Relaxed surfaces of Rb2Zr3Te6 (C2/m)

Miller indices refer to the conventional cell with roughly a = 21.1 Å, b = 4.1 Å, c = 10.1 Å, beta = 117.8°. A slab's termination, or an adsorbate's site, needn't be the most stable one. Unless it was free, the lattice is the bulk crystal's, which may come from another functional.

A (311) slab (8 Rb, 24 Te and 12 Zr atoms), relaxed in r2SCAN+rVV10 with the first 22 atoms held:
44
Lattice="10.8228 0 0 -2.115 11.9372 0 0 0 25.5199" pbc="T T F"
Rb 6.138 11.568 10.899
Zr 2.323 0.393 11.242
Te 4.11 2.711 11.21
Zr 1.739 4.401 11.329
Te -0.714 5.971 11.308
Te 3.445 6.791 11.312
Zr 0.973 8.366 11.286
Te -1.499 9.941 11.259
Te 2.66 10.761 11.263
Te -0.049 2.083 11.361
Rb 6.631 5.164 11.672
Rb 4.589 9.187 13.848
Te 2.561 0.33 14.159
Zr -0.576 5.985 14.234
Te 7.775 7.56 14.208
Te 1.111 8.38 14.212
Zr -1.341 9.95 14.191
Zr 0.19 2.02 14.278
Te 8.56 3.59 14.257
Te 1.896 4.41 14.261
Te 7.11 11.64 14.31
Rb 5.082 2.783 14.621
Te 6.175 1.094 7.827
Rb 9.719 2.222 7.803
Te 5.573 5.083 7.967
Te 4.835 9.144 7.989
Te 2.209 0.412 8.225
Te 0.901 8.343 8.249
Te 1.605 4.464 8.277
Rb 8.159 7.716 8.406
Zr 3.93 2.76 8.495
Zr 2.49 10.727 8.528
Zr 3.321 6.78 8.578
Zr 7.899 7.571 16.942
Zr 8.73 3.624 16.992
Zr 7.29 11.591 17.025
Rb 3.061 6.635 17.114
Te -1.208 9.887 17.243
Te 0.303 2.001 17.295
Te -0.504 6.008 17.271
Te 6.385 5.207 17.531
Te 5.647 9.268 17.553
Rb 3.616 0.192 17.717
Te 7.16 1.319 17.693

A (001) slab (8 Rb, 24 Te and 12 Zr atoms), relaxed in r2SCAN+rVV10 with the first 28 atoms held:
44
Lattice="8.1886 0 0 2.0471 10.4524 0 0 0 33.7045" pbc="T T F"
Zr 4.094 9.27 12.377
Zr 8.189 9.27 12.377
Zr 4.094 2.298 12.453
Zr 8.189 2.298 12.453
Zr 2.047 5.778 12.528
Zr 6.141 5.778 12.528
Te 2.047 1.107 14.177
Te 6.141 1.107 14.177
Te 2.047 8.188 14.167
Te 6.141 8.188 14.167
Te 4.094 4.597 14.271
Te 8.189 4.597 14.271
Rb 4.094 7.099 16.852
Rb 8.189 7.099 16.852
Rb 4.094 2.092 16.955
Rb 8.189 2.092 16.955
Te 4.094 4.594 19.536
Te 8.189 4.594 19.536
Te 2.047 1.004 19.64
Te 6.141 1.004 19.64
Te 2.047 8.084 19.631
Te 6.141 8.084 19.631
Zr 2.047 3.414 21.279
Zr 6.141 3.414 21.279
Zr 4.094 6.893 21.355
Zr 8.189 6.893 21.355
Zr 2.047 10.373 21.431
Zr 6.141 10.373 21.431
Rb 4.087 2.499 8.111
Rb 6.15 7.865 8.183
Rb 2.045 8.063 8.198
Te 8.189 0.026 10.642
Te 6.141 10.441 10.621
Te 2.024 3.483 10.729
Te 6.164 3.486 10.726
Te 4.087 6.846 10.733
Te 8.197 6.853 10.74
Te 4.063 2.326 23.064
Te 8.219 2.328 23.064
Te 2.048 5.728 23.061
Te 6.139 5.72 23.066
Te 4.093 9.21 23.148
Te 8.188 9.172 23.151
Rb 6.14 1.194 25.565

A (31-1) slab (6 Rb, 18 Te and 9 Zr atoms), relaxed in r2SCAN+rVV10:
33
Lattice="10.8228 0 0 4.0611 10.0623 0 0 0 25.7709" pbc="T T F"
Te 3.552 2.325 7.784
Te 12.061 5.693 7.793
Te 9.374 8.731 8.07
Rb 8.558 5.03 8.552
Rb 0.851 0.264 9.189
Zr 3.056 4.458 9.611
Zr 5.228 1.007 9.697
Zr 11.522 7.777 9.68
Te 7.894 0.411 10.646
Te 5.661 3.736 10.72
Te 3.384 7.142 10.707
Te 1.358 3.338 11.465
Te 3.579 0.025 11.697
Te 9.982 6.63 11.677
Rb 6.559 6.802 12.335
Zr 3.864 2.716 12.886
Zr 12.569 5.888 12.885
Zr 10.247 9.333 12.885
Rb 9.874 1.802 13.436
Te 6.451 1.974 14.094
Te 12.854 8.579 14.074
Te 4.252 5.266 14.306
Te 2.226 1.462 15.064
Te 10.772 4.868 15.051
Te 8.539 8.193 15.125
Zr 4.911 0.827 16.091
Zr 11.204 7.598 16.074
Zr 2.554 4.147 16.16
Rb 4.759 8.34 16.582
Rb 7.875 3.574 17.219
Te 11.12 9.935 17.701
Te 4.372 2.911 17.978
Te 12.881 6.279 17.987

A (30-1) slab (8 Rb, 24 Te and 12 Zr atoms), relaxed in r2SCAN+rVV10:
44
Lattice="4.0943 0 0 0 27.6389 0 0 0 27.9213" pbc="T T F"
Te 2.047 26.134 7.769
Te 2.047 16.879 7.985
Te 2.047 7.737 8.116
Zr 0 0.035 9.096
Rb 0 23.432 9.078
Zr 0 18.444 9.251
Te 2.047 2.044 9.426
Zr 0 9.21 9.434
Te 2.047 20.48 9.548
Rb 0 14.25 9.635
Te 2.047 11.271 9.709
Rb 2.047 5.397 10.834
Te 0 26.564 11.614
Te 0 17.383 11.772
Te 0 8.214 12.021
Zr 2.047 1.016 12.297
Zr 2.047 19.456 12.482
Zr 2.047 10.33 12.608
Te 0 3.024 12.718
Te 0 21.478 12.776
Te 0 12.344 12.989
Rb 2.047 24.281 13.33
Rb 0 15.503 14.591
Te 2.047 27.44 14.933
Te 2.047 18.306 15.146
Te 2.047 9.121 15.204
Zr 0 1.815 15.313
Zr 0 20.328 15.439
Zr 0 11.13 15.624
Te 2.047 3.931 15.9
Te 2.047 22.401 16.149
Te 2.047 13.22 16.307
Rb 0 6.748 17.087
Te 0 0.874 18.212
Rb 2.047 25.534 18.286
Te 0 19.304 18.373
Zr 2.047 2.935 18.487
Te 0 10.101 18.495
Zr 2.047 21.34 18.671
Zr 2.047 12.111 18.826
Rb 2.047 16.352 18.844
Te 0 4.409 19.805
Te 0 22.905 19.936
Te 0 13.65 20.152

A (20-1) slab (4 Rb, 12 Te and 6 Zr atoms), relaxed in r2SCAN+rVV10:
22
Lattice="4.0943 0 0 2.0471 10.656 0 0 0 30.5297" pbc="T T F"
Te 2.047 9.418 7.549
Te 4.094 2.699 7.961
Zr 2.047 0.655 8.282
Rb 4.094 6.532 8.453
Te 2.047 4.712 10.897
Te 2.047 0.462 11.015
Zr 4.094 2.652 10.976
Rb 2.047 9.268 13.271
Te 4.094 2.26 13.815
Zr 2.047 4.381 13.834
Te 4.094 6.457 13.788
Te 2.047 4.199 16.742
Zr 4.094 6.275 16.696
Te 2.047 8.396 16.715
Rb 4.094 1.388 17.259
Te 4.094 10.194 19.514
Te 4.094 5.945 19.632
Zr 2.047 8.004 19.554
Rb 2.047 4.124 22.076
Zr 4.094 10.001 22.247
Te 2.047 7.957 22.569
Te 4.094 1.238 22.981

A (310) slab (8 Rb, 24 Te and 12 Zr atoms), relaxed in r2SCAN+rVV10 with the first 20 atoms held:
44
Lattice="10.0185 0 0 -4.7947 11.1346 0 0 0 28.6256" pbc="T T F"
Te 2.885 1.093 11.939
Te 1.2 4.773 11.917
Te -0.355 8.398 11.86
Zr 0.215 2.102 12.605
Zr -1.449 5.781 12.584
Zr -2.917 9.557 12.626
Te 7.562 3.11 13.272
Te 4.452 10.565 13.293
Te 6.008 6.94 13.35
Rb 4.121 3.977 13.845
Rb 1.532 9.103 14.78
Te 1.2 2.515 15.333
Te -0.355 6.139 15.275
Te -1.909 9.97 15.354
Zr -1.449 3.523 15.999
Zr -2.917 7.299 16.042
Zr -4.58 10.978 16.02
Te 7.562 0.852 16.687
Te 4.452 8.307 16.708
Te 6.008 4.682 16.766
Rb 6.03 2.531 7.655
Te 0.619 6.716 7.883
Te 2.499 3.201 8.172
Te -0.642 10.539 8.164
Zr 1.911 0.677 9.404
Zr 0.147 4.357 9.399
Zr -1.428 8.02 9.365
Te 9.206 1.659 9.739
Te 7.442 5.346 9.816
Te 5.995 9.187 9.821
Rb 3.801 6.399 9.851
Rb 6.311 0.194 11.146
Rb 4.137 1.751 17.48
Te -0.342 3.893 18.804
Rb 1.852 6.681 18.775
Te -1.789 7.733 18.809
Te 1.242 0.286 18.887
Zr 8.537 1.268 19.222
Zr 5.506 8.723 19.227
Zr 7.081 5.06 19.261
Te 6.295 2.54 20.462
Te 3.154 9.879 20.454
Te 5.034 6.364 20.742
Rb -0.377 10.548 20.97

A (312) slab (10 Rb, 30 Te and 15 Zr atoms), relaxed in r2SCAN+rVV10 with the first 19 atoms held:
55
Lattice="12.1231 0 0 -0.186 12.9379 0 0 0 28.6536" pbc="T T F"
Te 1.767 9.528 12.304
Te 9.946 9.563 12.35
Te 5.9 9.495 12.416
Rb 10.133 6.008 12.808
Rb 3.742 6.8 13.417
Te 7.976 3.312 13.809
Te 3.93 3.245 13.875
Te -0.014 3.28 13.921
Zr 5.994 1.216 14.327
Zr 10.031 1.266 14.27
Zr 1.956 1.165 14.383
Te 11.816 12.089 14.733
Te 3.825 12.057 14.845
Te 7.871 12.124 14.779
Rb 8.059 8.57 15.237
Rb 1.668 9.361 15.846
Te 5.902 5.874 16.238
Te 1.856 5.807 16.304
Te 10.035 5.841 16.35
Rb 2.224 0.508 7.86
Te 11.923 11.009 8.917
Te 3.949 10.898 8.975
Te 7.861 10.994 8.97
Te 11.913 7.047 9.334
Te 3.852 6.953 9.561
Te 7.98 6.951 9.581
Zr 1.844 9.023 9.642
Zr 5.952 8.963 9.744
Zr 9.885 9.092 9.662
Rb 0.137 3.592 10.398
Rb 5.989 4.224 10.784
Te 10.043 0.826 11.327
Te 6.019 0.718 11.381
Te 2.061 0.773 11.413
Zr 7.896 11.723 11.927
Zr 11.887 11.778 11.885
Zr 3.86 11.666 11.982
Zr 3.906 3.647 16.727
Zr 7.941 3.703 16.671
Zr 12.038 3.592 16.768
Te 9.926 1.659 17.24
Te 1.944 1.605 17.327
Te 5.968 1.713 17.273
Rb 5.813 11.145 17.87
Rb 11.664 11.777 18.256
Zr 5.849 6.407 18.91
Zr 1.916 6.277 18.992
Zr 9.957 6.346 19.012
Te 3.821 8.418 19.073
Te 7.949 8.417 19.093
Te -0.112 8.322 19.32
Te 3.94 4.376 19.684
Te 12.001 4.361 19.737
Te 7.853 4.471 19.678
Rb 9.763 1.924 20.794

A (110) slab (6 Rb, 18 Te and 9 Zr atoms), relaxed in r2SCAN+rVV10:
33
Lattice="10.0185 0 0 -4.7947 9.5107 0 0 0 27.099" pbc="T T F"
Te 5.257 1.06 7.661
Te 1.133 3.906 8.188
Rb 6.029 6.429 8.623
Zr 3.167 2.253 8.985
Te 2.611 7.548 9.155
Rb 8.562 1.649 9.485
Zr 0.176 8.746 9.947
Te 2.087 0 10.182
Te 4.47 3.941 10.761
Zr 1.81 5.267 10.752
Te -0.865 6.337 11.117
Te 6.026 0.597 12.109
Zr 3.31 1.693 12.399
Te 0.732 3.022 12.375
Te 2.841 6.566 13.139
Rb 6.238 5.667 13.223
Zr 0.215 7.748 13.549
Rb 9.004 0.319 13.876
Te -2.412 8.93 13.96
Te 4.491 2.964 14.723
Zr 1.914 4.293 14.7
Te -0.802 5.388 14.99
Te 1.294 9.159 15.982
Zr 3.413 0.718 16.347
Te 0.754 2.045 16.338
Te 3.137 5.986 16.917
Zr 0.253 6.75 17.152
Rb 6.681 4.337 17.614
Te -2.182 7.949 17.944
Zr 2.057 3.733 18.114
Rb 4.419 9.067 18.476
Te 4.091 2.079 18.911
Te -0.033 4.926 19.438

A (001) slab (4 Rb, 12 Te and 6 Zr atoms), relaxed in r2SCAN+rVV10:
22
Lattice="4.0943 0 0 2.0471 10.4524 0 0 0 33.6016" pbc="T T F"
Rb 2.048 7.978 8.202
Te 4.095 0.025 10.534
Te 2.048 3.447 10.581
Te 4.095 6.826 10.656
Zr 4.095 2.33 12.326
Zr 4.094 9.288 12.273
Zr 2.048 5.684 12.412
Te 2.047 8.152 14.026
Te 2.047 1.111 14.063
Te 4.095 4.581 14.193
Rb 4.094 7.127 16.74
Rb 4.094 2.064 16.862
Te 4.094 4.61 19.408
Te 2.047 8.08 19.539
Te 2.047 1.039 19.576
Zr 2.046 3.507 21.19
Zr 4.094 6.861 21.276
Zr 2.047 10.356 21.328
Te 4.094 2.366 22.946
Te 2.046 5.744 23.02
Te 4.094 9.167 23.067
Rb 2.047 1.213 25.4
